Relaxed structures from a DFT study of these cases:
- MoCl5 adsorbed on a full inhibitor layer of aniline (bound by aniline + OH* → C6H6N* + H2O; 2.3 per nm²) on hydroxylated monoclinic ZrO2(-111), with 4.5 bridging OH per nm²
- the reaction MoCl5 → MoCl4* + Cl* at a full inhibitor layer of aniline (bound by aniline + OH* → C6H6N* + H2O; 2.3 per nm²) on hydroxylated monoclinic ZrO2(-111), with 4.5 bridging OH per nm²
- the reaction [C6H6N]* + MoCl5 → Cl* + [C6H6N]MoCl4* at a full inhibitor layer of aniline (bound by aniline + OH* → C6H6N* + H2O; 2.3 per nm²) on hydroxylated monoclinic ZrO2(-111), with 4.5 bridging OH per nm²
- the reaction O-H* + MoCl5 → O-MoCl4* + HCl at a full inhibitor layer of aniline (bound by aniline + OH* → C6H6N* + H2O; 2.3 per nm²) on hydroxylated monoclinic ZrO2(-111), with 4.5 bridging OH per nm²
- MoCl5 adsorbed on a full inhibitor layer of aniline (bound by aniline + OH* → C6H6N* + H2O; 2.3 per nm²), less one molecule per cell, on hydroxylated monoclinic ZrO2(-111), with 4.5 bridging OH per nm²
- the reaction MoCl5 → MoCl4* + Cl* at a full inhibitor layer of aniline (bound by aniline + OH* → C6H6N* + H2O; 2.3 per nm²), less one molecule per cell, on hydroxylated monoclinic ZrO2(-111), with 4.5 bridging OH per nm²
- the reaction O-H* + MoCl5 → O-MoCl4* + HCl at a full inhibitor layer of aniline (bound by aniline + OH* → C6H6N* + H2O; 2.3 per nm²), less one molecule per cell, on hydroxylated monoclinic ZrO2(-111), with 4.5 bridging OH per nm²
- the reaction [C6H6N]* + MoCl5 → Cl* + [C6H6N]MoCl4 at a full inhibitor layer of aniline (bound by aniline + OH* → C6H6N* + H2O; 2.3 per nm²), less one molecule per cell, on hydroxylated monoclinic ZrO2(-111), with 4.5 bridging OH per nm²

They can include metastable forms and reference structures, such as a clean host or a free molecule. Learned potentials proposed many of the starting structures, and made any amorphous part.

A slab (C18Cl5H27MoN3O75Zr36, net moment 1 μB), relaxed in r2SCAN+rVV10 with the first 45 atoms held:
165
Lattice="11.9703 0 0 -4.9808 11.1149 0 0 0 27.5" pbc="T T F"
H 0.136 2.003 6.001
H 6.455 5.707 6.001
H 0.808 9.414 6
H 7.439 2.711 6.131
H 1.79 6.416 6.131
H -3.862 10.115 6.135
O -0.314 2.757 6.399
O 6.005 6.461 6.4
O 0.357 10.167 6.4
O 7.946 3.331 6.665
O 2.297 7.037 6.664
O -3.355 10.739 6.665
O 10.665 0.424 7.316
O 5.014 4.129 7.315
O -0.636 7.834 7.316
O 4.149 0.677 7.63
O 8.146 0.699 7.563
Zr 9.684 2.355 7.648
O -1.501 4.382 7.631
O 2.496 4.404 7.561
Zr 4.033 6.059 7.648
O -3.155 8.109 7.562
O 4.819 8.087 7.63
Zr -1.617 9.764 7.647
Zr 3.741 2.632 8.046
Zr -1.91 6.337 8.046
Zr 4.411 10.042 8.046
Zr 6.226 0.108 8.101
Zr 0.575 3.813 8.1
Zr 6.894 7.518 8.101
O 1.751 2.014 8.175
O 8.07 5.719 8.178
O 2.42 9.424 8.178
Zr 0.501 0.4 8.405
Zr 6.821 4.106 8.405
Zr 1.17 7.811 8.405
O 5.89 2.14 8.743
O 0.24 5.845 8.743
O 6.559 9.55 8.743
O -0.659 2.231 9.026
O 5.661 5.936 9.027
O 0.01 9.641 9.027
O 8.57 3.07 9.241
O 2.919 6.775 9.241
O -2.731 10.48 9.241
O 3.794 3.017 9.982
O -1.855 6.725 9.994
O 4.469 10.418 9.998
O 6.679 0.174 10.307
O 1.027 3.898 10.308
O 7.355 7.602 10.325
O 0.252 0.307 10.543
O 6.563 4.019 10.537
O 0.919 7.732 10.544
Zr 5.554 2.032 10.861
Zr -0.117 5.747 10.876
Zr 6.223 9.446 10.875
O -1.407 4.167 11.04
O 4.245 0.468 11.058
Zr -0.262 2.328 11.116
Zr 6.059 6.033 11.13
O 4.917 7.886 11.056
Zr 0.411 9.743 11.151
Zr 8.614 3.527 11.261
Zr 2.967 7.26 11.263
Zr -2.675 10.946 11.265
O 9.758 1.727 11.404
O 4.089 5.454 11.409
O -1.551 9.141 11.419
Zr 8.44 0.161 11.602
Zr 2.782 3.878 11.571
Zr -2.849 7.557 11.616
O 1.801 1.864 11.876
O 8.122 5.555 11.88
O 2.48 9.279 11.9
O 7.303 1.966 12.06
O 1.642 5.709 12.093
O -3.989 9.389 12.125
O 4.544 2.968 12.434
O -1.116 6.611 12.487
O 5.248 10.382 12.481
O -0.176 2.823 13.126
O 6.102 6.487 13.138
O 0.482 10.219 13.157
O 8.941 3.574 13.431
O 3.284 7.34 13.464
O -2.39 11.065 13.462
O 8.142 0.049 13.736
O 2.444 3.798 13.678
O -3.217 7.423 13.736
Zr 1.538 1.77 14.014
Zr 7.866 5.428 14.013
Zr 2.176 9.187 14.047
O 6.55 3.888 14.262
Zr 2.044 5.777 14.318
O 0.893 7.603 14.309
Zr -3.583 9.446 14.35
Zr 7.711 2.051 14.395
Zr 4.564 3.355 14.407
O 0.284 0.158 14.481
Zr -1.119 7.013 14.522
O 6.402 8.857 14.507
Zr 5.223 10.681 14.477
O 5.753 1.472 14.557
Zr -1.252 3.565 14.63
O 0.137 5.169 14.713
Zr 5.076 7.274 14.653
Zr -0.61 11.036 14.683
O -1.567 9.046 14.782
O 9.815 1.627 14.98
O 3.323 1.824 15.004
O 4.071 5.356 14.983
O -2.349 5.339 15.077
O 3.963 9.095 15.141
O 0.384 2.609 15.707
O 6.747 6.296 15.674
O 1.05 10.054 15.712
H 0.097 1.855 16.232
H 6.597 5.649 16.383
N 7.8 2.638 16.474
H 0.806 9.563 16.507
N 2.104 6.55 16.557
H 5.267 1.964 16.705
H 2.291 7.546 16.691
H 8.088 7.823 16.662
N -3.879 8.842 16.779
H 8.729 2.728 16.87
H 1.533 4.006 16.856
Cl 2.999 0 16.965
H 0.061 0.159 16.96
C 5.518 2.868 17.24
Cl -1.198 7.245 17.153
C 6.869 3.269 17.273
C 6.804 9.184 17.281
C 6.344 10.51 17.256
H 9.729 0.757 17.706
C 1.757 5.988 17.714
C 5.076 10.839 17.724
C 1.46 4.597 17.76
C 5.956 8.215 17.825
H 6.32 7.204 17.944
H 3.554 3.07 18.037
C 4.563 3.464 18.052
C 7.208 4.309 18.164
H 8.24 4.645 18.23
C 4.23 9.857 18.232
C 4.692 8.549 18.297
Mo -2.442 9.102 18.385
H 3.243 10.123 18.592
H 4.084 7.769 18.742
C 1.07 4.008 18.939
C 4.908 4.496 18.916
C 1.627 6.75 18.915
H 1.793 7.82 18.875
H 0.868 2.943 18.972
C 6.242 4.893 18.977
Cl -0.3 9.602 19.161
H 4.165 4.947 19.563
H 6.548 5.668 19.672
Cl -3.163 7.369 19.726
Cl -3.524 10.617 19.775
C 0.949 4.776 20.106
C 1.222 6.15 20.08
H 0.636 4.306 21.029
H 1.096 6.745 20.976

A slab (C18Cl5H27MoN3O75Zr36, net moment 1 μB), relaxed in r2SCAN+rVV10 with the first 45 atoms held:
165
Lattice="11.9703 0 0 -4.9808 11.1149 0 0 0 27.5" pbc="T T F"
H 0.136 2.003 6.001
H 6.455 5.707 6.001
H 0.808 9.414 6
H 7.439 2.711 6.131
H 1.79 6.416 6.131
H -3.862 10.115 6.135
O -0.314 2.757 6.399
O 6.005 6.461 6.4
O 0.357 10.167 6.4
O 7.946 3.331 6.665
O 2.297 7.037 6.664
O -3.355 10.739 6.665
O 10.665 0.424 7.316
O 5.014 4.129 7.315
O -0.636 7.834 7.316
O 4.149 0.677 7.63
O 8.146 0.699 7.563
Zr 9.684 2.355 7.648
O -1.501 4.382 7.631
O 2.496 4.404 7.561
Zr 4.033 6.059 7.648
O -3.155 8.109 7.562
O 4.819 8.087 7.63
Zr -1.617 9.764 7.647
Zr 3.741 2.632 8.046
Zr -1.91 6.337 8.046
Zr 4.411 10.042 8.046
Zr 6.226 0.108 8.101
Zr 0.575 3.813 8.1
Zr 6.894 7.518 8.101
O 1.751 2.014 8.175
O 8.07 5.719 8.178
O 2.42 9.424 8.178
Zr 0.501 0.4 8.405
Zr 6.821 4.106 8.405
Zr 1.17 7.811 8.405
O 5.89 2.14 8.743
O 0.24 5.845 8.743
O 6.559 9.55 8.743
O -0.659 2.231 9.026
O 5.661 5.936 9.027
O 0.01 9.641 9.027
O 8.57 3.07 9.241
O 2.919 6.775 9.241
O -2.731 10.48 9.241
O 3.793 3.017 9.982
O -1.856 6.725 9.994
O 4.469 10.418 9.998
O 6.679 0.174 10.308
O 1.027 3.898 10.308
O 7.355 7.602 10.326
O 0.251 0.307 10.543
O 6.562 4.019 10.536
O 0.919 7.732 10.544
Zr 5.553 2.032 10.861
Zr -0.117 5.747 10.876
Zr 6.223 9.445 10.875
O -1.407 4.167 11.041
O 4.245 0.468 11.059
Zr -0.262 2.327 11.115
Zr 6.059 6.033 11.131
O 4.917 7.886 11.056
Zr 0.411 9.742 11.152
Zr 8.613 3.527 11.26
Zr 2.966 7.259 11.264
Zr -2.675 10.945 11.265
O 9.758 1.727 11.404
O 4.089 5.453 11.409
O -1.552 9.141 11.418
Zr 8.44 0.161 11.602
Zr 2.781 3.878 11.572
Zr -2.85 7.557 11.616
O 1.801 1.863 11.876
O 8.121 5.555 11.88
O 2.479 9.278 11.902
O 7.302 1.966 12.059
O 1.641 5.709 12.094
O -3.99 9.39 12.125
O 4.544 2.969 12.434
O -1.115 6.612 12.487
O 5.248 10.382 12.48
O -0.175 2.822 13.123
O 6.1 6.486 13.138
O 0.48 10.216 13.159
O 8.938 3.573 13.43
O 3.283 7.338 13.466
O -2.391 11.064 13.463
O 8.14 0.048 13.734
O 2.444 3.798 13.68
O -3.218 7.423 13.735
Zr 1.537 1.769 14.014
Zr 7.864 5.428 14.013
Zr 2.175 9.186 14.049
O 6.55 3.888 14.265
Zr 2.045 5.776 14.323
O 0.894 7.601 14.315
Zr 7.711 2.05 14.394
Zr 4.564 3.354 14.407
Zr -3.584 9.444 14.35
O 0.283 0.157 14.484
Zr -1.119 7.013 14.521
O 6.403 8.856 14.51
Zr 5.222 10.681 14.475
O 5.75 1.473 14.555
Zr -1.253 3.566 14.624
O 0.136 5.166 14.712
Zr 5.076 7.274 14.656
Zr -0.611 11.036 14.683
O -1.568 9.044 14.782
O 9.815 1.625 14.975
O 3.322 1.825 15.005
O 4.072 5.355 14.987
O -2.35 5.339 15.074
O 3.963 9.096 15.14
O 0.375 2.605 15.705
O 6.748 6.296 15.675
O 1.051 10.059 15.711
H 0.07 1.84 16.206
H 6.599 5.648 16.384
N 7.807 2.632 16.474
H 0.825 9.594 16.527
N 2.105 6.544 16.565
H 5.282 1.942 16.721
H 2.262 7.543 16.708
H 8.082 7.818 16.669
H 1.608 3.985 16.834
N -3.879 8.837 16.787
H 8.737 2.728 16.866
H 0.078 0.161 16.978
Cl -1.985 11.112 16.961
Cl -1.202 7.235 17.153
C 5.528 2.85 17.252
C 6.877 3.263 17.275
C 6.804 9.186 17.285
C 6.354 10.515 17.264
H 9.746 0.77 17.713
C 1.501 4.564 17.741
C 1.768 5.962 17.715
C 5.085 10.85 17.726
C 5.945 8.219 17.82
H 6.302 7.206 17.935
H 3.571 3.036 18.065
C 4.575 3.441 18.068
C 7.213 4.313 18.155
H 8.242 4.657 18.211
C 4.228 9.871 18.224
C 4.681 8.56 18.287
Mo -2.434 9.097 18.382
H 3.241 10.142 18.579
H 4.065 7.782 18.725
H 0.899 2.885 18.912
C 1.086 3.954 18.901
C 4.916 4.483 18.922
C 1.607 6.704 18.925
H 1.76 7.776 18.905
C 6.247 4.894 18.97
Cl -0.282 9.6 19.139
H 4.174 4.931 19.572
H 6.549 5.676 19.657
Cl -3.16 7.368 19.726
Cl -3.503 10.616 19.781
C 0.92 4.704 20.072
C 1.181 6.081 20.072
H 0.584 4.218 20.98
H 1.025 6.663 20.972

A slab (C18Cl5H27MoN3O75Zr36, net moment 1 μB), relaxed in r2SCAN+rVV10 with the first 45 atoms held:
165
Lattice="11.9703 0 0 -4.9808 11.1149 0 0 0 27.5" pbc="T T F"
H 0.136 2.003 6.001
H 6.455 5.707 6.001
H 0.808 9.414 6
H 7.439 2.711 6.131
H 1.79 6.416 6.131
H -3.862 10.115 6.135
O -0.314 2.757 6.399
O 6.005 6.461 6.4
O 0.357 10.167 6.4
O 7.946 3.331 6.665
O 2.297 7.037 6.664
O -3.355 10.739 6.665
O 10.665 0.424 7.316
O 5.014 4.129 7.315
O -0.636 7.834 7.316
O 4.149 0.677 7.63
O 8.146 0.699 7.563
Zr 9.684 2.355 7.648
O -1.501 4.382 7.631
O 2.496 4.404 7.561
Zr 4.033 6.059 7.648
O -3.155 8.109 7.562
O 4.819 8.087 7.63
Zr -1.617 9.764 7.647
Zr 3.741 2.632 8.046
Zr -1.91 6.337 8.046
Zr 4.411 10.042 8.046
Zr 6.226 0.108 8.101
Zr 0.575 3.813 8.1
Zr 6.894 7.518 8.101
O 1.751 2.014 8.175
O 8.07 5.719 8.178
O 2.42 9.424 8.178
Zr 0.501 0.4 8.405
Zr 6.821 4.106 8.405
Zr 1.17 7.811 8.405
O 5.89 2.14 8.743
O 0.24 5.845 8.743
O 6.559 9.55 8.743
O -0.659 2.231 9.026
O 5.661 5.936 9.027
O 0.01 9.641 9.027
O 8.57 3.07 9.241
O 2.919 6.775 9.241
O -2.731 10.48 9.241
O 3.793 3 9.99
O -1.857 6.724 9.983
O 4.466 10.434 9.985
O 6.68 0.185 10.317
O 1.02 3.871 10.309
O 7.349 7.598 10.307
O 0.249 0.325 10.534
O 6.563 4.017 10.536
O 0.912 7.729 10.544
Zr 5.558 2.026 10.858
Zr -0.103 5.745 10.866
Zr 6.218 9.451 10.865
O 4.918 7.876 11.049
O 4.257 0.463 11.067
Zr -0.28 2.326 11.143
O -1.401 4.165 11.079
Zr 6.062 6.038 11.126
Zr 0.417 9.742 11.177
Zr 8.607 3.546 11.254
Zr 2.967 7.242 11.262
Zr -2.667 10.941 11.257
O 9.74 1.745 11.411
O 4.105 5.427 11.406
O -1.54 9.151 11.438
Zr 8.437 0.158 11.602
Zr 2.782 3.876 11.573
Zr -2.866 7.576 11.585
O 1.795 1.849 11.887
O 8.117 5.574 11.878
O 2.488 9.265 11.872
O 1.653 5.674 12.045
O 7.296 1.987 12.089
O -3.977 9.421 12.057
O -1.125 6.638 12.444
O 5.216 10.366 12.441
O 4.549 2.937 12.459
O 6.117 6.493 13.134
O -0.192 2.741 13.216
O 0.501 10.197 13.206
O 8.915 3.65 13.43
O 3.296 7.289 13.442
O 2.692 0.013 13.54
O 8.108 0.033 13.717
O 2.474 3.734 13.693
O -3.191 7.469 13.693
Zr 1.513 1.738 13.966
Zr 7.843 5.502 14.037
Zr 2.22 9.114 14.024
O 0.88 7.551 14.204
O 0.253 0.214 14.296
O 6.552 3.914 14.285
Zr 7.694 2.056 14.374
Zr 4.592 3.378 14.399
Zr 2.024 5.744 14.37
Zr -1.103 7.025 14.435
O 6.401 8.874 14.445
Zr -3.584 9.48 14.373
Zr 5.207 10.673 14.442
O 0.057 5.107 14.505
Zr -1.388 3.607 14.634
Zr 5.076 7.292 14.647
O 5.708 1.535 14.702
O 9.809 1.59 14.814
Zr -0.519 10.92 14.837
O -1.534 9.026 14.925
O 4.123 5.324 14.969
O -2.369 5.443 15.128
O 3.984 9.072 15.122
O 3.219 1.855 15.297
O 6.726 6.376 15.692
O 1.221 9.959 15.659
H 3.269 1.677 16.263
N 8.202 2.813 16.346
Cl 0.349 2.707 16.413
H 6.577 5.753 16.422
N 2.061 6.316 16.441
H 11.384 0.414 16.474
H -0.525 5.832 16.513
N -3.796 9.567 16.48
H 1.226 9.676 16.583
H 9.078 2.418 16.672
H 2.962 6.262 16.904
H 5.61 3.138 16.959
H -3.042 9.1 16.977
C 6.082 10.659 17.037
C -0.244 6.716 17.07
C 1.134 6.97 17.222
C 7.016 9.614 17.222
Cl 4.16 0.126 17.345
C 7.671 3.624 17.347
C 6.287 3.768 17.533
H 9.215 0.457 17.65
O 2.978 3.432 17.71
H -2.238 7.057 17.759
C 4.909 10.732 17.787
C -1.196 7.339 17.876
H 9.599 4.217 18.098
C 8.524 4.316 18.224
C 1.507 7.893 18.218
C 6.694 8.636 18.182
H 7.377 7.807 18.34
H 2.562 8.1 18.366
C 5.784 4.575 18.551
H 4.713 4.641 18.691
C 4.615 9.761 18.729
Mo 1.802 3.016 18.826
C -0.811 8.254 18.84
C 5.521 8.716 18.916
C 0.552 8.514 19.007
Cl 1.253 0.862 19.214
C 8.02 5.099 19.248
H 3.718 9.831 19.33
Cl 0.196 4.503 19.417
C 6.645 5.241 19.414
H -1.543 8.76 19.456
H 5.309 7.951 19.654
H 0.868 9.223 19.764
H 8.707 5.601 19.921
H 6.249 5.838 20.226
Cl 3.004 3.287 20.734

A slab (C18H27N3O75Zr36), relaxed in r2SCAN+rVV10 with the first 45 atoms held:
159
Lattice="11.9703 0 0 -4.9808 11.1149 0 0 0 27.5" pbc="T T F"
H 0.136 2.003 6.001
H 6.455 5.707 6.001
H 0.808 9.414 6
H 7.439 2.711 6.131
H 1.79 6.416 6.131
H -3.862 10.115 6.135
O -0.314 2.757 6.399
O 6.005 6.461 6.4
O 0.357 10.167 6.4
O 7.946 3.331 6.665
O 2.297 7.037 6.664
O -3.355 10.739 6.665
O 10.665 0.424 7.316
O 5.014 4.129 7.315
O -0.636 7.834 7.316
O 4.149 0.677 7.63
O 8.146 0.699 7.563
Zr 9.684 2.355 7.648
O -1.501 4.382 7.631
O 2.496 4.404 7.561
Zr 4.033 6.059 7.648
O -3.155 8.109 7.562
O 4.819 8.087 7.63
Zr -1.617 9.764 7.647
Zr 3.741 2.632 8.046
Zr -1.91 6.337 8.046
Zr 4.411 10.042 8.046
Zr 6.226 0.108 8.101
Zr 0.575 3.813 8.1
Zr 6.894 7.518 8.101
O 1.751 2.014 8.175
O 8.07 5.719 8.178
O 2.42 9.424 8.178
Zr 0.501 0.4 8.405
Zr 6.821 4.106 8.405
Zr 1.17 7.811 8.405
O 5.89 2.14 8.743
O 0.24 5.845 8.743
O 6.559 9.55 8.743
O -0.659 2.231 9.026
O 5.661 5.936 9.027
O 0.01 9.641 9.027
O 8.57 3.07 9.241
O 2.919 6.775 9.241
O -2.731 10.48 9.241
O 3.798 3.023 9.988
O -1.853 6.727 9.99
O 4.464 10.434 9.99
O 6.682 0.181 10.309
O 1.029 3.885 10.307
O 7.347 7.591 10.307
O 0.249 0.319 10.538
O 6.568 4.022 10.541
O 0.919 7.73 10.54
Zr 5.552 2.033 10.866
Zr -0.102 5.74 10.865
Zr 6.213 9.447 10.871
O 4.247 0.468 11.043
O 4.913 7.878 11.045
Zr -0.258 2.323 11.126
O -1.404 4.174 11.053
Zr 6.061 6.034 11.131
Zr 0.413 9.74 11.132
Zr 8.616 3.541 11.265
Zr 2.967 7.248 11.269
Zr -2.681 10.951 11.263
O 9.753 1.738 11.421
O 4.104 5.442 11.429
O -1.544 9.149 11.426
Zr 8.44 0.162 11.603
Zr 2.786 3.868 11.589
Zr -2.866 7.576 11.591
O 1.812 1.862 11.892
O 8.126 5.572 11.891
O 2.471 9.275 11.902
O 7.303 1.98 12.076
O 1.65 5.689 12.069
O -3.996 9.396 12.06
O 4.539 2.935 12.462
O -1.099 6.655 12.465
O 5.207 10.35 12.469
O -0.182 2.807 13.131
O 6.143 6.541 13.135
O 0.489 10.241 13.143
O 8.935 3.634 13.451
O 3.287 7.336 13.46
O -2.345 11.043 13.463
O 8.131 0.059 13.74
O 2.473 3.765 13.72
O -3.172 7.473 13.717
Zr 1.548 1.759 14.038
Zr 7.858 5.473 14.041
Zr 2.211 9.178 14.053
O 0.235 0.221 14.257
O 6.541 3.916 14.264
O 0.906 7.616 14.335
Zr 7.705 2.074 14.382
Zr 4.556 3.326 14.441
Zr 2.061 5.77 14.367
Zr -1.095 7.022 14.448
Zr -3.59 9.486 14.364
O 6.4 8.91 14.54
Zr 5.22 10.714 14.473
O 5.748 1.487 14.585
Zr -1.248 3.58 14.609
O 0.088 5.185 14.554
Zr 5.085 7.299 14.64
Zr -0.573 10.987 14.648
O 9.782 1.664 14.956
O 4.124 5.361 14.951
O -1.523 9.056 14.964
O -2.346 5.409 15.145
O 3.306 1.722 15.156
O 3.966 9.1 15.154
O 0.417 2.676 15.718
O 6.748 6.387 15.684
O 1.082 10.089 15.705
H 0.952 3.272 16.257
H 0.967 9.479 16.449
H 11.516 0.642 16.518
N 7.77 2.645 16.494
H 6.669 5.838 16.478
N 2.028 6.072 16.532
N -3.676 9.756 16.502
H 5.163 2.215 16.698
H -0.588 5.644 16.775
H 8.709 2.714 16.871
H 2.969 6.161 16.904
H -2.986 9.149 16.938
C 6.22 10.881 17.077
C 5.496 3.119 17.194
C -0.247 6.56 17.235
C 7.139 9.819 17.25
C 6.888 3.369 17.254
C 1.139 6.833 17.257
H 9.314 0.629 17.626
H 3.527 3.659 17.835
C 5.015 10.914 17.781
C 4.585 3.895 17.902
H -2.213 7.099 17.871
C -1.161 7.367 17.908
C 1.553 7.94 18.03
C 7.306 4.407 18.117
H 2.611 8.181 18.071
H 8.369 4.611 18.213
C 6.794 8.821 18.183
H 7.479 7.992 18.333
C -0.738 8.477 18.628
C 5.014 4.945 18.704
C 0.632 8.737 18.696
C 4.688 9.909 18.68
C 6.386 5.168 18.825
C 5.598 8.871 18.88
H -1.449 9.111 19.144
H 3.759 9.945 19.234
H 4.303 5.547 19.258
H 0.988 9.589 19.266
H 6.747 5.953 19.481
H 5.368 8.087 19.595

A slab (C18Cl5H27MoN3O75Zr36, net moment 1 μB), relaxed in r2SCAN+rVV10 with the first 45 atoms held:
165
Lattice="11.9703 0 0 -4.9808 11.1149 0 0 0 27.5" pbc="T T F"
H 0.136 2.003 6.001
H 6.455 5.707 6.001
H 0.808 9.414 6
H 7.439 2.711 6.131
H 1.79 6.416 6.131
H -3.862 10.115 6.135
O -0.314 2.757 6.399
O 6.005 6.461 6.4
O 0.357 10.167 6.4
O 7.946 3.331 6.665
O 2.297 7.037 6.664
O -3.355 10.739 6.665
O 10.665 0.424 7.316
O 5.014 4.129 7.315
O -0.636 7.834 7.316
O 4.149 0.677 7.63
O 8.146 0.699 7.563
Zr 9.684 2.355 7.648
O -1.501 4.382 7.631
O 2.496 4.404 7.561
Zr 4.033 6.059 7.648
O -3.155 8.109 7.562
O 4.819 8.087 7.63
Zr -1.617 9.764 7.647
Zr 3.741 2.632 8.046
Zr -1.91 6.337 8.046
Zr 4.411 10.042 8.046
Zr 6.226 0.108 8.101
Zr 0.575 3.813 8.1
Zr 6.894 7.518 8.101
O 1.751 2.014 8.175
O 8.07 5.719 8.178
O 2.42 9.424 8.178
Zr 0.501 0.4 8.405
Zr 6.821 4.106 8.405
Zr 1.17 7.811 8.405
O 5.89 2.14 8.743
O 0.24 5.845 8.743
O 6.559 9.55 8.743
O -0.659 2.231 9.026
O 5.661 5.936 9.027
O 0.01 9.641 9.027
O 8.57 3.07 9.241
O 2.919 6.775 9.241
O -2.731 10.48 9.241
O 3.789 2.997 9.992
O -1.854 6.703 9.995
O 4.463 10.428 9.986
O 6.677 0.194 10.301
O 1.03 3.89 10.33
O 7.346 7.579 10.306
O 0.241 0.319 10.537
O 6.568 4.019 10.547
O 0.916 7.721 10.537
Zr 5.549 2.029 10.854
Zr -0.1 5.739 10.857
Zr 6.226 9.441 10.856
O 4.243 0.459 11.068
O -1.398 4.172 11.081
O 4.92 7.882 11.052
Zr 0.407 9.734 11.117
Zr -0.268 2.329 11.158
Zr 6.049 6.035 11.175
Zr 8.613 3.548 11.279
Zr 2.978 7.26 11.251
Zr -2.694 10.924 11.272
O 9.743 1.746 11.413
O 4.082 5.437 11.392
O -1.549 9.128 11.409
Zr 8.433 0.17 11.573
Zr 2.791 3.856 11.6
Zr -2.883 7.572 11.592
O 1.795 1.832 11.895
O 8.119 5.563 11.907
O 2.472 9.29 11.865
O 7.298 1.989 12.1
O 1.658 5.702 12.1
O -4.02 9.38 12.054
O 4.561 2.936 12.446
O -1.079 6.647 12.463
O 5.242 10.398 12.451
O 0.487 10.209 13.123
O -0.213 2.753 13.207
O 6.095 6.465 13.185
O 3.308 7.389 13.414
O 8.936 3.628 13.495
O -2.42 10.956 13.468
O 8.12 0.06 13.681
O 2.411 3.708 13.696
O -3.177 7.479 13.689
Zr 1.539 1.705 14.021
Zr 2.213 9.184 14.029
Zr 7.805 5.474 14.059
Zr 2.108 5.778 14.275
O 0.935 7.597 14.337
Zr 7.701 2.022 14.364
Zr 4.566 3.248 14.424
Zr -1.079 7.027 14.416
Zr 5.223 10.723 14.417
O 0.246 0.165 14.518
O 6.603 3.826 14.459
Zr -3.67 9.39 14.472
O 5.762 1.43 14.604
O 4.162 5.244 14.624
O 6.34 8.869 14.569
Zr -0.597 10.935 14.61
Zr -1.259 3.63 14.719
O 0.15 5.206 14.724
Zr 4.95 7.268 14.783
O 3.324 1.649 15.037
O 9.75 1.656 14.961
O -1.474 9.037 14.98
O -2.345 5.481 15.076
O 3.959 9.207 15.136
O 6.659 6.27 15.693
O 1.086 10.076 15.672
O 0.538 2.638 15.77
N 3.049 6.71 16.204
H 1.047 9.501 16.448
H 7.04 6.613 16.512
H 3.355 5.811 16.575
N -3.605 8.977 16.567
N 7.781 1.948 16.735
H -2.611 9.01 16.771
H 8.736 2.265 16.909
H 5.377 0.921 17.106
H 5.702 8.779 17.059
H 0.798 5.749 17.222
C 2.265 7.324 17.219
Cl 4.17 3.603 17.285
Cl -1.557 3.798 17.383
Mo 0.315 2.19 17.544
H 3.436 2.491 17.495
H 3.524 9.042 17.485
Cl 2.296 0.844 17.739
C 1.098 6.691 17.672
C 7.741 8.403 17.652
C 6.341 8.294 17.789
C 2.636 8.528 17.827
Cl 10.896 0.404 17.878
C 7.22 1.669 17.916
C 5.908 1.126 18.022
H -2.369 7.922 18.608
C 0.347 7.222 18.71
C -3.448 7.83 18.679
H 4.697 7.527 18.922
C 5.776 7.601 18.855
C 1.881 9.059 18.867
C 7.935 1.923 19.132
H 8.935 2.329 19.064
H -0.526 6.681 19.057
Cl 1.116 3.507 19.231
H 4.345 0.48 19.318
C 5.346 0.885 19.254
C 0.732 8.416 19.313
H 2.212 9.976 19.338
C 7.952 7.148 19.739
C 6.569 7.013 19.832
H 0.152 8.832 20.129
C 6.056 1.167 20.425
C 7.356 1.681 20.354
H 8.595 6.711 20.496
H 6.118 6.469 20.652
H 7.907 1.892 21.262
H 5.598 0.982 21.389
